Relaxed structures from a DFT study of these cases:
- a C vacancy near the interface of SiO2 on the polar faces of 4H-SiC
- a C vacancy with 4 N in place of 4 Si beside it near the interface of SiO2 on the polar faces of 4H-SiC

They can include metastable forms and reference structures, such as a clean host or a free molecule. Learned potentials proposed many of the starting structures, and made any amorphous part.

A periodic cell (C90H8N4O63Si116, charge +1, net moment 1 μB), relaxed in r2SCAN:
281
Lattice="11.0972 0 0 -0.4268 11.089 0 -0.8096 0.6209 25.9901" pbc="T T T"
C 4.049 4.656 0.514
C 3.158 7.65 0.642
C 4.926 1.653 0.652
C 6.147 6.888 0.716
C 8.266 9.051 0.718
C 10.837 0.136 0.78
C 7.951 1.065 0.752
C 1.872 2.404 0.776
C 10.001 3.074 0.807
C 7.024 3.917 0.794
C 0.961 5.324 0.752
C 9.175 6.093 0.837
C 0.172 8.313 0.829
C 5.295 9.838 0.797
C 2.305 10.585 0.774
Si 3.616 2.918 1.235
Si 2.744 5.876 1.184
Si 5.726 5.156 1.303
Si 4.866 8.109 1.346
Si 7.024 10.345 1.282
Si 1.444 0.684 1.394
Si 6.586 2.2 1.354
Si 0.593 3.6 1.404
Si 8.728 4.343 1.409
Si 7.842 7.346 1.369
Si 1.885 8.843 1.36
Si 9.971 9.525 1.396
Si 4.024 11.066 1.369
Si 9.622 1.388 1.514
Si -0.234 6.609 1.461
C 2.741 5.868 3.15
C 6.584 2.178 3.245
C 3.609 2.921 3.168
C 5.717 5.141 3.21
C 4.867 8.1 3.239
C 7.024 10.336 3.209
C 1.451 0.691 3.28
C 0.607 3.628 3.291
C 8.726 4.382 3.289
C -0.229 6.595 3.32
C 7.864 7.346 3.26
C 1.894 8.831 3.258
C 9.988 9.547 3.287
C 4.025 11.062 3.252
C 9.589 1.411 3.357
Si 5.299 3.415 3.838
Si 2.333 4.147 3.834
Si 4.438 6.37 3.843
Si 6.161 0.457 3.863
Si 3.169 1.202 3.855
Si 8.284 2.656 3.907
Si 10.437 4.865 3.918
Si 7.425 5.62 3.874
Si 1.491 7.098 3.879
Si 9.571 7.829 3.911
Si 6.579 8.601 3.857
Si 3.596 9.337 3.881
Si 0.608 10.052 3.906
Si 8.71 10.774 3.923
Si 0.196 1.914 3.952
C 5.303 3.414 5.737
C 6.161 0.452 5.759
C 3.166 1.196 5.754
C 0.182 1.909 5.846
C 8.279 2.655 5.799
C 2.339 4.142 5.756
C 10.439 4.867 5.807
C 7.428 5.622 5.777
C 4.444 6.38 5.759
C 1.493 7.1 5.789
C 9.574 7.831 5.8
C 6.576 8.601 5.77
C 3.599 9.345 5.786
C 0.611 10.056 5.814
C 8.702 10.778 5.817
Si 1.482 0.692 6.445
Si 9.545 1.415 6.426
Si 6.555 2.172 6.378
Si 3.618 2.9 6.371
Si 0.644 3.641 6.413
Si 8.716 4.382 6.392
Si 5.708 5.138 6.378
Si 2.761 5.856 6.409
Si -0.221 6.602 6.395
Si 7.851 7.357 6.384
Si 4.869 8.113 6.4
Si 1.908 8.834 6.424
Si 9.996 9.557 6.426
Si 6.988 10.315 6.431
Si 4.031 11.08 6.384
C 4.511 0.197 8.284
C 9.498 1.417 8.322
C 6.354 2.133 8.288
C 3.773 2.745 8.271
C 0.692 3.622 8.301
C 8.71 4.353 8.275
C 5.692 5.148 8.279
C 2.773 5.807 8.318
C -0.214 6.607 8.275
C 7.84 7.367 8.266
C 4.858 8.155 8.309
C 1.941 8.856 8.329
C 9.992 9.567 8.318
C 1.485 0.695 8.373
C 6.973 10.329 8.364
N 4.879 1.694 8.632
Si 9.144 6.142 8.847
Si 10.046 3.115 8.873
Si 6.933 3.889 8.862
Si 1.052 5.357 8.934
Si 6.132 6.882 8.907
Si 3.187 7.568 8.945
Si 0.201 8.345 8.925
Si 8.267 9.085 8.93
Si -0.683 11.297 8.941
Si 7.737 0.984 8.979
Si 2.021 2.407 8.988
Si 4.038 4.513 8.965
Si 5.241 9.916 8.996
Si 2.422 10.614 8.994
N 7.034 4.07 10.587
C 10.035 3.112 10.729
C 9.149 6.154 10.698
C 1.028 5.362 10.839
C 6.109 6.821 10.797
C 3.172 7.536 10.845
C 0.179 8.332 10.812
C 8.232 9.093 10.828
C -0.605 11.314 10.825
C 2.068 2.534 10.939
C 3.946 4.439 10.922
C 2.539 10.512 10.937
C 7.792 1.032 10.992
C 5.113 9.86 10.965
Si 8.698 4.386 11.086
Si 1.604 0.721 11.432
Si 5.755 5.027 11.351
Si -0.269 6.588 11.412
Si 7.838 7.302 11.412
Si 1.903 8.786 11.449
Si 10.005 9.578 11.425
Si 9.642 1.454 11.517
Si 0.603 3.648 11.476
Si 2.742 5.815 11.476
Si 4.855 8.04 11.5
Si 6.909 10.266 11.516
N 3.381 3.101 11.585
N 3.954 10.673 11.621
C 6.891 1.732 11.821
C 8.695 4.311 12.81
C 6.648 2.083 13.166
C 3.514 2.938 13.154
C 5.826 5.027 13.203
C 3.984 10.874 13.169
C 1.456 0.661 13.252
C -0.31 6.525 13.31
C 7.877 7.247 13.306
C 1.851 8.758 13.312
C 10 9.555 13.289
C 0.533 3.623 13.41
C 2.759 5.843 13.37
C 4.905 8.001 13.433
C 7.005 10.235 13.371
C 9.594 1.44 13.47
Si 5.293 3.344 13.727
Si 3.165 1.126 13.773
Si 10.166 4.787 13.838
Si 7.613 5.41 13.798
Si 8.382 2.866 13.899
Si 4.539 6.232 13.903
Si 1.394 7.045 13.927
Si 9.577 7.804 13.864
Si 0.617 10.03 13.889
Si 5.67 11.41 13.882
Si 0.246 1.873 14.014
Si 2.217 4.182 14.014
Si 6.642 8.477 14.01
Si 3.526 9.145 14.038
Si 8.721 10.764 13.963
C 8.696 4.399 15.146
O 3.053 1.042 15.428
O 5.394 3.433 15.378
H 1.232 7.114 15.375
O 5.93 0.481 15.479
O 4.826 6.019 15.508
O 9.534 7.941 15.49
O 0.728 10.227 15.523
O 1.973 4.423 15.636
O 6.988 8.539 15.633
O 8.716 10.515 15.587
O 0.522 1.67 15.66
O 3.327 8.898 15.659
Si 1.656 0.557 16.171
H 8.687 4.436 16.231
Si 8.489 9.001 16.158
Si 5.177 4.698 16.398
Si 6.172 0.728 17.07
H 10.43 1.687 17.097
Si 2.423 5.042 17.078
O 2.514 6.656 17.067
Si 3.084 8.176 17.117
O 7.426 1.736 17.242
O 3.885 4.39 17.316
O 6.311 5.021 17.495
O 4.857 1.433 17.711
O 8.806 8.963 17.71
O 6.039 10.364 17.74
O 4.543 8.135 17.791
O 1.384 11.476 17.765
O 9.985 1.425 17.914
O 2.053 9.01 18.045
Si 8.589 2.094 18.33
O 1.533 4.529 18.323
O 8.757 3.717 18.441
O 8.983 6.443 18.63
Si 5.608 9.037 18.588
Si 8.435 7.949 18.914
Si 1.514 10.282 18.902
O 6.82 8.039 18.968
Si 4.544 2.163 19.137
Si 5.899 4.949 19.112
O 2.986 2.55 19.307
O 5.479 3.426 19.408
Si 8.72 5.029 19.403
H 4.855 5.904 19.471
O 0.08 10.05 19.603
O 8.124 1.428 19.731
Si 1.883 3.664 19.668
O 7.226 5.197 20.001
O 4.949 9.538 19.96
O 2.556 10.576 20.125
O 0.517 2.964 20.186
O 9.105 8.53 20.248
O 4.986 1.108 20.262
O 9.781 4.827 20.596
Si 4.097 10.708 20.653
Si -0.984 9.683 20.774
O 2.418 4.627 20.885
Si 8.642 1.137 21.237
O 9.225 10.952 21.247
Si -0.537 3.572 21.274
O 9.501 2.44 21.699
O 1.044 6.687 21.76
O -0.199 9.037 22.039
O 7.333 0.905 22.182
Si 1.628 5.229 22.179
O 4.526 10.627 22.213
O 0.375 4.205 22.478
Si 0.202 7.652 22.753
Si 5.61 11.51 23.058
O 9.967 6.828 23.22
O 2.506 5.479 23.519
O 5.189 1.559 23.805
O 1.15 7.938 24.042
O 8.823 4.496 24.125
O 4.147 3.72 24.247
O 9.749 2.063 24.332
O 5.059 6.022 24.32
O 3.931 8.221 24.287
O 6.672 8.266 24.298
O 8.702 10.4 24.349
O 6.155 10.675 24.318
O -0.014 11.271 24.348
O 2.606 1.621 24.385
O 2.375 10.149 24.352
Si 9.586 5.913 24.491
Si 3.671 5.188 24.613
Si 4.076 2.217 24.75
Si 5.31 7.541 24.835
Si 2.433 8.592 24.777
Si 7.31 9.693 24.851
Si 1.486 11.353 24.918
Si 9.618 11.656 24.901
Si 8.785 3.153 25.063
O 7.429 2.17 25.343
O -0.101 5.692 25.311
O 8.55 6.802 25.38
H 0.971 3.036 25.671
H 6.249 4.53 25.689
H -0.66 8.884 25.724
H 4.456 10.468 25.694

A periodic cell (C90H8N4O63Si116, charge +1, net moment 1 μB), relaxed in r2SCAN:
281
Lattice="11.0972 0 0 -0.4268 11.089 0 -0.8096 0.6209 25.9901" pbc="T T T"
C 4.049 4.657 0.507
C 4.924 1.655 0.645
C 3.158 7.653 0.629
C 7.947 1.065 0.745
C 0.957 5.325 0.731
C 6.144 6.889 0.706
C 8.265 9.053 0.707
C 10.838 0.138 0.77
C 1.871 2.407 0.762
C 9.996 3.074 0.791
C 7.019 3.917 0.783
C 9.172 6.093 0.819
C 0.172 8.317 0.81
C 5.292 9.842 0.788
C 2.305 10.589 0.761
Si 3.615 2.921 1.223
Si 2.741 5.88 1.163
Si 6.582 2.201 1.346
Si 5.723 5.156 1.293
Si 4.864 8.111 1.332
Si 1.885 8.847 1.341
Si 7.023 10.345 1.268
Si 1.446 0.687 1.381
Si 0.588 3.602 1.382
Si 8.724 4.343 1.39
Si -0.237 6.612 1.436
Si 7.84 7.348 1.353
Si 9.971 9.527 1.381
Si 4.021 11.069 1.359
Si 9.621 1.389 1.5
C 2.736 5.878 3.125
C 6.58 2.181 3.242
C 3.603 2.928 3.161
C 5.713 5.14 3.203
C 7.862 7.347 3.244
C 4.866 8.104 3.225
C 1.894 8.839 3.239
C 7.025 10.336 3.197
C 4.023 11.067 3.248
C 1.456 0.697 3.272
C 9.587 1.412 3.344
C 0.598 3.633 3.267
C 8.72 4.383 3.269
C -0.234 6.602 3.295
C 9.989 9.55 3.272
Si 6.166 0.454 3.846
Si 5.29 3.415 3.836
Si 2.319 4.161 3.806
Si 4.433 6.374 3.823
Si 6.58 8.6 3.843
Si 3.171 1.213 3.853
Si 0.195 1.92 3.933
Si 8.285 2.659 3.89
Si 10.429 4.874 3.891
Si 7.424 5.622 3.855
Si 1.483 7.109 3.853
Si 9.569 7.833 3.894
Si 3.595 9.338 3.865
Si 0.608 10.056 3.889
Si 8.712 10.776 3.909
C 6.175 0.441 5.747
C 2.316 4.168 5.71
C 4.439 6.382 5.736
C 3.177 1.216 5.776
C 0.184 1.917 5.824
C 8.28 2.654 5.787
C 5.287 3.406 5.756
C 10.422 4.882 5.774
C 7.426 5.621 5.753
C 1.48 7.123 5.757
C 9.57 7.839 5.782
C 6.579 8.597 5.758
C 3.602 9.347 5.777
C 0.614 10.063 5.793
C 8.709 10.778 5.804
Si 6.565 2.156 6.342
Si 5.712 5.141 6.35
Si 4.049 11.075 6.349
Si 1.483 0.692 6.423
Si 9.556 1.412 6.413
Si 3.572 2.949 6.371
Si 0.618 3.664 6.375
Si 8.711 4.386 6.377
Si 2.739 5.885 6.371
Si -0.229 6.613 6.376
Si 7.853 7.351 6.372
Si 4.875 8.105 6.386
Si 1.906 8.845 6.415
Si 10.004 9.558 6.416
Si 7.006 10.302 6.423
N 3.473 3.039 8.148
C 0.624 3.658 8.249
C 5.679 5.106 8.231
C 1.537 0.717 8.329
C 9.539 1.406 8.308
C 6.424 2.066 8.293
C 8.693 4.345 8.257
C 2.736 5.88 8.262
C -0.222 6.619 8.253
C 7.843 7.346 8.252
C 4.871 8.118 8.295
C 1.951 8.883 8.32
C 10.015 9.57 8.306
C 4.157 11.229 8.294
C 7.003 10.302 8.361
C 5.247 1.345 8.685
Si 9.148 6.131 8.841
Si 1.947 2.475 8.882
Si 10.035 3.122 8.865
Si 6.942 3.881 8.865
Si 3.972 4.595 8.851
Si 1.036 5.376 8.911
Si 6.14 6.84 8.906
Si 3.18 7.583 8.942
Si 0.214 8.345 8.922
Si 8.298 9.057 8.929
Si -0.633 11.296 8.944
Si 7.842 0.925 9.013
Si 5.307 9.815 9.021
Si 2.441 10.614 9.015
N 7.054 4.042 10.571
C 10.071 3.093 10.715
C 9.166 6.13 10.686
C 2.115 2.547 10.786
C 3.939 4.41 10.75
C 1.039 5.354 10.813
C 6.122 6.776 10.789
C 3.189 7.509 10.837
C 0.203 8.316 10.801
C 8.256 9.066 10.817
C -0.552 11.303 10.822
C 2.583 10.497 10.94
C 7.833 1.01 11.005
C 5.141 9.823 10.968
N 3.531 2.995 11.075
Si 8.724 4.36 11.085
Si 5.742 4.962 11.342
Si 1.68 0.74 11.444
Si -0.25 6.57 11.409
Si 7.852 7.267 11.41
Si 10.034 9.562 11.419
Si 9.69 1.438 11.53
Si 0.659 3.634 11.464
Si 2.757 5.767 11.463
Si 4.873 7.998 11.508
Si 1.928 8.766 11.456
Si 6.944 10.236 11.527
N 3.988 10.649 11.626
C 6.915 1.711 11.843
C 8.727 4.275 12.802
C 6.679 2.058 13.182
C 5.824 4.966 13.197
C 4.018 10.848 13.186
C 1.52 0.641 13.269
C -0.28 6.495 13.3
C 7.898 7.21 13.296
C 1.875 8.728 13.311
C 10.017 9.522 13.27
C 0.589 3.584 13.397
C 2.792 5.776 13.359
C 4.926 7.964 13.424
C 7.033 10.201 13.373
C 9.64 1.408 13.474
C 3.581 2.853 13.813
Si 10.214 4.748 13.825
Si 7.628 5.364 13.784
Si 3.217 1.09 13.946
Si 8.423 2.834 13.902
Si 5.313 3.308 13.909
Si 4.562 6.186 13.897
Si 1.436 6.996 13.918
Si 9.6 7.768 13.856
Si 0.628 9.998 13.884
Si 5.697 11.38 13.881
Si 0.304 1.84 14.019
Si 6.661 8.438 14.006
Si 3.552 9.12 14.039
Si 8.751 10.733 13.962
Si 2.281 4.104 14.103
C 8.747 4.372 15.13
H 1.281 7.088 15.365
O 5.964 0.472 15.476
O 3.067 0.651 15.546
O 5.789 3.54 15.506
O 4.854 6.024 15.505
O 9.546 7.905 15.481
O 0.593 10.134 15.528
O 7.004 8.504 15.628
O 8.728 10.48 15.585
O 0.583 1.625 15.664
O 1.828 4.516 15.665
O 3.345 8.845 15.653
Si 1.604 0.416 16.211
H 8.737 4.411 16.216
Si 8.506 8.965 16.154
Si 5.251 4.75 16.449
Si 6.196 0.721 17.067
H 10.488 1.757 17.142
Si 2.425 5.035 17.077
O 2.545 6.646 17.11
Si 3.112 8.159 17.124
O 7.466 1.704 17.241
O 3.888 4.34 17.223
O 6.261 5.195 17.623
O 4.888 1.44 17.707
O 8.812 8.927 17.712
O 6.051 10.359 17.747
O 4.573 8.124 17.79
O 1.278 11.417 17.815
O 10.022 1.476 17.94
O 2.095 9.004 18.061
Si 8.599 2.094 18.338
O 1.574 4.533 18.356
O 8.703 3.719 18.469
Si 5.615 9.037 18.596
O 8.963 6.425 18.658
Si 8.43 7.935 18.929
Si 1.508 10.24 18.934
O 6.821 8.044 19.003
Si 4.563 2.167 19.128
Si 5.877 4.992 19.22
O 3.001 2.531 19.308
O 5.479 3.443 19.408
Si 8.696 5.021 19.441
O 0.086 9.969 19.64
O 8.139 1.404 19.733
Si 1.907 3.648 19.68
H 4.813 5.891 19.663
O 4.937 9.536 19.959
O 7.223 5.199 20.094
O 0.538 2.951 20.199
O 2.546 10.577 20.152
O 4.998 1.107 20.257
O 9.091 8.508 20.274
O 9.79 4.809 20.605
Si 4.095 10.712 20.65
Si -0.994 9.652 20.8
O 2.44 4.598 20.914
Si 8.654 1.122 21.236
Si -0.525 3.557 21.275
O 9.231 10.934 21.264
O 9.515 2.422 21.701
O 1.05 6.672 21.761
O -0.213 9.023 22.076
O 7.343 0.901 22.187
Si 1.632 5.213 22.183
O 4.528 10.63 22.212
O 0.378 4.194 22.489
Si 0.203 7.631 22.754
Si 5.614 11.511 23.049
O 9.963 6.807 23.206
O 2.501 5.477 23.529
O 5.198 1.561 23.802
O 1.149 7.916 24.048
O 8.803 4.49 24.112
O 4.155 3.721 24.244
O 9.741 2.061 24.324
O 5.061 6.022 24.314
O 3.932 8.224 24.277
O 6.673 8.266 24.29
O 2.366 10.144 24.337
O 8.704 10.398 24.343
O 6.153 10.676 24.317
O -0.014 11.278 24.338
O 2.612 1.62 24.374
Si 9.577 5.9 24.475
Si 3.673 5.187 24.607
Si 4.081 2.217 24.739
Si 5.309 7.542 24.822
Si 2.431 8.588 24.763
Si 7.309 9.693 24.839
Si 1.487 11.354 24.902
Si 9.618 11.657 24.889
Si 8.773 3.149 25.049
O 7.419 2.17 25.337
O -0.11 5.676 25.296
O 8.547 6.799 25.363
H 0.976 3.037 25.657
H 6.239 4.526 25.678
H -0.659 8.893 25.704
H 4.451 10.474 25.685

A periodic cell (C90H8N4O63Si116, charge +1, net moment 1 μB), relaxed in r2SCAN:
281
Lattice="11.0972 0 0 -0.4268 11.089 0 -0.8096 0.6209 25.9901" pbc="T T T"
C 4.048 4.64 0.526
C 3.157 7.635 0.647
C 4.925 1.638 0.665
C 6.144 6.869 0.727
C 8.264 9.035 0.721
C 10.839 0.121 0.786
C 7.949 1.051 0.76
C 1.872 2.39 0.786
C 10 3.06 0.81
C 7.02 3.9 0.805
C 0.961 5.31 0.757
C 9.175 6.077 0.841
C 0.172 8.296 0.834
C 5.293 9.822 0.808
C 2.305 10.57 0.782
Si 3.615 2.904 1.247
Si 2.744 5.863 1.192
Si 5.723 5.137 1.317
Si 7.024 10.328 1.286
Si 1.447 0.669 1.403
Si 6.583 2.185 1.368
Si 0.591 3.587 1.408
Si 8.726 4.327 1.413
Si 7.841 7.329 1.374
Si 4.864 8.091 1.355
Si 1.885 8.828 1.366
Si 9.971 9.509 1.398
Si 4.021 11.051 1.381
Si 9.623 1.373 1.517
Si -0.235 6.593 1.466
C 3.604 2.909 3.185
C 5.714 5.117 3.229
C 2.741 5.856 3.158
C 4.867 8.078 3.249
C 7.026 10.316 3.211
C 1.458 0.678 3.292
C 6.58 2.162 3.262
C 0.601 3.617 3.294
C 8.721 4.365 3.294
C -0.231 6.578 3.327
C 7.863 7.324 3.267
C 1.895 8.815 3.263
C 9.991 9.53 3.289
C 4.022 11.046 3.267
C 9.591 1.395 3.36
Si 2.323 4.139 3.841
Si 6.165 0.433 3.866
Si 3.174 1.195 3.88
Si 8.286 2.639 3.912
Si 5.288 3.393 3.867
Si 10.428 4.849 3.926
Si 7.422 5.598 3.885
Si 4.439 6.347 3.86
Si 1.488 7.084 3.884
Si 9.57 7.812 3.914
Si 6.58 8.579 3.861
Si 3.597 9.315 3.889
Si 0.611 10.037 3.91
Si 8.714 10.757 3.923
Si 0.2 1.901 3.952
C 6.174 0.415 5.754
C 3.181 1.198 5.799
C 0.194 1.899 5.84
C 8.281 2.631 5.802
C 5.283 3.38 5.787
C 2.322 4.143 5.751
C 10.418 4.852 5.82
C 7.421 5.593 5.794
C 4.45 6.346 5.786
C 1.486 7.091 5.793
C 9.572 7.815 5.802
C 6.581 8.573 5.772
C 3.605 9.318 5.791
C 0.619 10.045 5.817
C 8.712 10.758 5.813
Si 1.492 0.681 6.449
Si 9.566 1.395 6.417
Si 6.562 2.125 6.373
Si 3.577 2.92 6.422
Si 0.627 3.636 6.415
Si 8.697 4.352 6.413
Si 5.715 5.094 6.411
Si 2.75 5.853 6.419
Si -0.229 6.589 6.4
Si 7.852 7.331 6.389
Si 4.879 8.082 6.41
Si 1.911 8.823 6.432
Si 10.005 9.54 6.425
Si 7.005 10.283 6.432
Si 4.051 11.051 6.385
N 3.465 3.025 8.204
C 9.564 1.388 8.297
C 6.45 2.006 8.272
C 0.635 3.633 8.303
C 8.667 4.309 8.323
C 5.691 5.036 8.346
C 2.752 5.847 8.329
C -0.229 6.595 8.277
C 7.841 7.324 8.268
C 4.884 8.082 8.317
C 1.948 8.857 8.334
C 10.015 9.551 8.312
C 4.161 11.171 8.283
C 1.545 0.709 8.368
C 7.012 10.277 8.354
Si 9.134 6.111 8.849
C 5.336 1.219 8.875
Si 10.038 3.096 8.876
Si 6.928 3.725 8.903
Si 1.034 5.361 8.937
Si 6.141 6.808 8.918
Si 0.209 8.331 8.927
Si 8.29 9.05 8.929
Si -0.634 11.283 8.933
Si 7.853 0.918 8.984
Si 1.98 2.46 8.957
Si 3.962 4.528 8.95
Si 3.186 7.572 8.952
Si 5.294 9.819 9.013
Si 2.466 10.597 9.002
C 10.063 3.099 10.732
C 9.124 6.125 10.695
N 7.005 3.658 10.778
C 1.026 5.362 10.842
C 6.131 6.735 10.8
C 3.181 7.535 10.848
C 0.173 8.316 10.811
C 8.224 9.099 10.82
C -0.595 11.307 10.812
C 7.805 1.095 10.915
C 2.075 2.539 10.916
C 3.923 4.407 10.914
C 2.548 10.504 10.927
C 5.13 9.836 10.959
Si 8.762 4.349 11.117
Si 1.611 0.718 11.417
Si 5.708 4.974 11.402
Si -0.275 6.579 11.421
Si 7.837 7.305 11.417
Si 1.904 8.786 11.448
Si 10.002 9.575 11.417
Si 9.625 1.445 11.496
Si 0.616 3.648 11.482
Si 2.736 5.823 11.483
Si 4.869 8.02 11.511
Si 6.92 10.365 11.479
C 6.975 2.227 11.55
N 3.376 3.098 11.584
N 3.953 10.633 11.606
C 8.709 4.351 12.826
C 6.635 2.194 13.052
C 4.003 10.903 13.14
C 1.459 0.68 13.237
C 3.51 2.958 13.165
C 5.809 5.063 13.227
C -0.309 6.541 13.314
C 7.876 7.276 13.302
C 1.86 8.78 13.306
C 10.002 9.574 13.277
C 7.013 10.287 13.34
C 0.535 3.639 13.411
C 2.76 5.86 13.373
C 4.911 8.024 13.432
C 9.588 1.466 13.453
Si 5.304 3.372 13.737
Si 6.137 0.45 13.776
Si 3.173 1.139 13.76
Si 7.611 5.444 13.805
Si 8.344 2.886 13.868
Si 10.169 4.805 13.86
Si 4.535 6.269 13.917
Si 1.397 7.071 13.924
Si 9.579 7.828 13.858
Si 0.618 10.049 13.876
Si 8.719 10.794 13.943
Si 0.242 1.887 14.002
Si 2.218 4.196 14.018
Si 6.644 8.533 13.989
Si 3.542 9.188 14.025
C 8.678 4.415 15.149
O 5.966 0.618 15.39
O 3.057 1.043 15.415
O 5.388 3.466 15.39
H 1.231 7.138 15.371
O 4.823 6.055 15.519
O 9.537 7.965 15.483
O 0.725 10.241 15.51
O 0.524 1.683 15.646
O 1.974 4.439 15.639
O 6.997 8.583 15.612
O 3.33 8.924 15.646
O 8.729 10.548 15.569
Si 8.499 9.037 16.142
Si 1.657 0.569 16.157
H 8.653 4.446 16.233
Si 5.175 4.732 16.405
Si 6.175 0.786 16.998
H 10.429 1.701 17.088
Si 2.42 5.069 17.079
O 2.506 6.682 17.054
Si 3.078 8.203 17.101
O 7.438 1.772 17.231
O 3.884 4.426 17.325
O 6.312 5.059 17.498
O 6.013 10.399 17.641
O 4.868 1.481 17.676
O 8.829 8.998 17.693
O 4.532 8.163 17.783
O 1.38 11.494 17.754
O 9.992 1.453 17.914
O 2.039 9.029 18.028
Si 8.593 2.117 18.326
O 1.529 4.562 18.325
O 8.758 3.741 18.448
Si 5.614 9.086 18.53
O 8.985 6.472 18.623
Si 8.44 7.983 18.89
O 6.826 8.084 18.91
Si 1.515 10.301 18.89
Si 4.548 2.199 19.108
Si 5.901 4.987 19.114
O 2.986 2.573 19.282
O 5.474 3.464 19.402
Si 8.723 5.059 19.401
H 4.862 5.944 19.478
O 0.089 10.072 19.611
O 8.131 1.44 19.726
Si 1.884 3.683 19.66
O 4.994 9.603 19.914
O 7.23 5.231 20.001
O 2.573 10.59 20.102
O 4.985 1.147 20.24
O 0.517 2.983 20.178
O 9.096 8.562 20.233
O 9.786 4.853 20.594
Si 4.114 10.742 20.622
Si -0.984 9.699 20.773
O 2.423 4.633 20.887
Si 8.646 1.153 21.233
Si -0.538 3.592 21.266
O 9.234 10.972 21.255
O 9.499 2.461 21.694
O 1.051 6.692 21.765
O -0.21 9.034 22.036
O 7.338 0.921 22.184
Si 1.633 5.233 22.181
O 4.535 10.646 22.184
O 0.375 4.214 22.476
Si 0.198 7.653 22.753
Si 5.615 11.511 23.05
O 9.968 6.821 23.224
O 2.507 5.475 23.526
O 5.191 1.544 23.819
O 1.144 7.939 24.045
O 8.826 4.484 24.13
O 9.744 2.046 24.335
O 4.141 3.706 24.256
O 5.059 6.005 24.332
O 3.93 8.205 24.295
O 6.671 8.248 24.31
O 6.157 10.656 24.302
O 2.605 1.608 24.396
O 2.383 10.139 24.362
O 8.704 10.384 24.357
O -0.011 11.255 24.355
Si 9.591 5.902 24.494
Si 3.667 5.175 24.622
Si 4.076 2.203 24.76
Si 5.308 7.523 24.844
Si 2.433 8.58 24.782
Si 7.308 9.678 24.851
Si 1.488 11.339 24.926
Si 9.62 11.641 24.905
Si 8.783 3.14 25.066
O -0.096 5.681 25.315
O 7.425 2.16 25.352
O 8.555 6.788 25.385
H 0.975 3.021 25.681
H 6.241 4.512 25.7
H -0.658 8.865 25.728
H 4.45 10.453 25.704
